Relaxed surfaces of NiGeOBa (P4/nmm)

Miller indices refer to the conventional cell with roughly a = 4.0 Å, c = 8.8 Å. A slab's termination, or an adsorbate's site, needn't be the most stable one. Unless it was free, the lattice is the bulk crystal's, which may come from another functional.

A (001) slab with Ba4Ge4Ni8 beyond the crystal's formula (8 Ba, 8 Ge, 12 Ni and 4 O atoms), relaxed in r2SCAN+rVV10:
32
Lattice="4.0002 0 0 0 8.0003 0 0 0 33.3585" pbc="T T F"
Ni 1 0.301 8.036
Ni 1 5.697 8.037
Ni 3 6.998 8.213
Ni 1 3 8.255
Ge 3 1.352 8.714
Ge 3 4.646 8.713
Ba 1 7 10.628
Ba 1 3 10.882
O 1 3.002 13.549
O 1 7.001 13.527
Ba 3 0.981 13.816
Ba 3 5.022 13.816
Ge 1 3.002 15.512
Ge 1 7 15.504
Ni 1 0.999 16.676
Ni 3 3.003 16.683
Ni 1 5.003 16.682
Ni 3 6.999 16.677
Ge 3 1 17.846
Ge 3 5.002 17.855
Ba 1 3.021 19.543
Ba 1 6.981 19.542
O 3 1 19.81
O 3 5.002 19.831
Ba 3 1 22.476
Ba 3 5 22.731
Ge 1 2.646 24.645
Ge 1 7.352 24.645
Ni 3 0.998 25.103
Ni 1 4.998 25.146
Ni 3 3.696 25.322
Ni 3 6.301 25.322

A (001) slab with Ba2Ge4Ni8 beyond the crystal's formula (6 Ba, 8 Ge, 12 Ni and 4 O atoms, net moment 1.6 μB), relaxed in r2SCAN+rVV10:
30
Lattice="4.0002 0 0 0 8.0003 0 0 0 33.3585" pbc="T T F"
Ge 3 3.456 8.463
Ni 1 4.669 8.673
Ni 3 1.075 8.808
Ni 3 5.58 9.476
Ni 1 6.998 9.459
Ge 3 7.596 10.577
Ba 1 2.394 10.786
O 1 2.927 13.453
Ba 3 5.127 13.5
O 1 6.973 13.727
Ba 3 0.878 13.792
Ge 1 2.99 15.393
Ge 1 6.973 15.584
Ni 3 2.966 16.636
Ni 1 4.926 16.634
Ni 1 1.034 16.722
Ni 3 7.075 16.725
Ge 3 5.027 17.774
Ge 3 1.01 17.965
Ba 1 3.122 19.566
O 3 5.028 19.632
O 3 1.073 19.905
Ba 1 6.873 19.858
Ba 3 1.606 22.572
Ge 1 4.405 22.781
Ni 3 5.002 23.899
Ni 1 6.42 23.882
Ni 1 2.925 24.551
Ni 3 7.332 24.686
Ge 1 0.545 24.896

A (001) slab with Ge4Ni8 beyond the crystal's formula (4 Ba, 8 Ge, 12 Ni and 4 O atoms, net moment 1.4 μB), relaxed in r2SCAN+rVV10:
28
Lattice="4.0002 0 0 0 8.0003 0 0 0 33.3585" pbc="T T F"
Ni 3.011 0.591 10.291
Ni 1.011 1.863 10.305
Ni 3.01 3.136 10.292
Ge 1.009 4.349 10.284
Ni 3.007 5.863 10.291
Ge 1.01 7.378 10.286
Ba 3.002 1.858 13.255
Ba 3.002 5.856 13.359
O 1.005 3.883 13.64
O 1.005 7.83 13.639
Ge 1.003 3.854 15.461
Ge 1.003 7.864 15.46
Ni 0.998 1.857 16.677
Ni 3.003 3.861 16.681
Ni 0.998 5.861 16.68
Ni 3.003 7.858 16.679
Ge 2.998 1.865 17.898
Ge 2.998 5.855 17.898
O 2.996 1.831 19.719
O 2.996 5.884 19.719
Ba 0.999 7.859 20
Ba 0.998 3.857 20.103
Ge 2.989 1.363 23.075
Ni 0.988 2.576 23.067
Ni 2.989 3.848 23.054
Ni 0.989 5.121 23.067
Ge 2.99 6.334 23.072
Ni 0.992 7.849 23.067

A (001) slab (4 Ba, 4 Ge, 4 Ni and 4 O atoms), relaxed in r2SCAN+rVV10:
16
Lattice="4.0002 0 0 0 4.0002 0 0 0 30.8271" pbc="T T F"
O 1 1 7.938
Ba 3 3 8.084
Ge 1 1 9.844
Ni 3 1 11.024
Ni 1 3 11.024
Ge 3 3 12.208
Ba 1 1 13.985
O 3 3 14.15
O 1 1 16.677
Ba 3 3 16.842
Ge 1 1 18.619
Ni 3 1 19.803
Ni 1 3 19.803
Ge 3 3 20.983
Ba 1 1 22.743
O 3 3 22.889
